Relaxed structures: P3121 BaZnO2(10-10) on I41/a NbO2(100)

2 cells of BaZnO2(10-10) on 1 of NbO2(100), with [1-210] along [001]; the film is strained by +2.1% and +2.1% in the plane and −2.1% along its normal. The learned potential PET-MAD placed the film on the substrate, for up to three pairs of terminations. DFT then relaxed up to 6 Å on each side of the interface, with the rest of the substrate held and the rest of the film rigid, and the same atoms of each slab alone.

The strained slab of P3121 BaZnO2(10-10) alone (24 Ba, 48 O and 24 Zn atoms), relaxed in r2SCAN+rVV10:
96
Lattice="5.9858 0 0 0 13.6852 0 0 0 33.6" pbc="T T F"
Ba 4.292 3.79 7.228
Ba 4.289 10.636 7.228
O 1.969 3.315 7.675
O 1.966 10.159 7.674
O 5.498 5.79 8.155
O 5.496 12.634 8.156
Zn 0.916 4.506 8.721
Zn 0.913 11.348 8.722
Ba 1.125 1.082 8.812
Ba 1.124 7.926 8.812
O 5.417 3.02 9.336
O 5.415 9.862 9.334
O 1.712 5.344 10.28
O 1.711 12.186 10.28
Ba 4.382 5.644 10.533
Ba 4.381 12.487 10.534
Zn 4.522 2.211 10.823
Zn 4.522 9.054 10.822
O 2.82 1.321 10.906
O 2.819 8.165 10.905
O 5.848 0.812 11.57
O 5.848 7.654 11.569
Zn 1.578 6.753 11.69
Zn 1.577 13.595 11.691
Ba 1.36 3.332 12.001
Ba 1.359 10.174 12.001
O 4.697 3.607 12.266
O 4.697 10.449 12.267
O 2.525 5.902 13.126
O 2.525 12.744 13.126
Ba 4.221 1.061 13.745
Zn 3.835 4.483 13.743
Ba 4.221 7.904 13.745
Zn 3.835 11.325 13.743
O 2.519 3.07 14.362
O 2.519 9.913 14.362
O 4.71 5.348 15.221
O 4.71 12.191 15.221
Ba 1.359 5.629 15.475
Ba 1.359 12.472 15.475
Zn 1.576 2.204 15.801
Zn 1.576 9.046 15.801
O 5.833 1.341 15.87
O 5.833 8.184 15.87
O 2.841 0.784 16.587
O 2.841 7.627 16.587
Zn 4.572 6.765 16.659
Zn 4.572 13.608 16.659
Ba 4.352 3.338 16.985
Ba 4.352 10.181 16.985
O 1.717 3.619 17.236
O 1.717 10.462 17.236
O 5.517 5.902 18.098
O 5.517 12.744 18.098
Ba 1.228 1.061 18.717
Zn 0.842 4.483 18.715
Ba 1.228 7.904 18.717
Zn 0.842 11.325 18.715
O 5.512 3.07 19.334
O 5.512 9.913 19.334
O 1.717 5.348 20.193
O 1.717 12.191 20.193
Ba 4.352 5.629 20.447
Ba 4.352 12.472 20.447
O 2.84 1.341 20.842
Zn 4.569 2.204 20.773
O 2.84 8.184 20.842
Zn 4.569 9.046 20.773
O 5.834 0.784 21.558
O 5.834 7.627 21.558
Zn 1.58 6.758 21.655
Zn 1.58 13.601 21.655
Ba 1.354 3.366 21.983
Ba 1.354 10.208 21.983
O 4.635 3.588 22.24
O 4.635 10.431 22.24
O 2.502 5.863 23.089
O 2.502 12.706 23.089
Ba 4.235 1.125 23.595
Ba 4.235 7.968 23.595
Zn 3.852 4.458 23.792
Zn 3.852 11.3 23.792
O 2.407 3.11 24.402
O 2.407 9.952 24.402
O 4.825 5.35 25.136
O 4.825 12.192 25.136
Ba 1.37 5.418 25.459
Ba 1.37 12.26 25.459
O 5.975 1.116 25.571
Zn 1.708 1.834 25.593
O 5.975 7.958 25.571
Zn 1.708 8.677 25.593
Zn 4.55 0.078 26.251
Zn 4.55 6.921 26.251
O 2.779 0.506 26.387
O 2.779 7.349 26.387
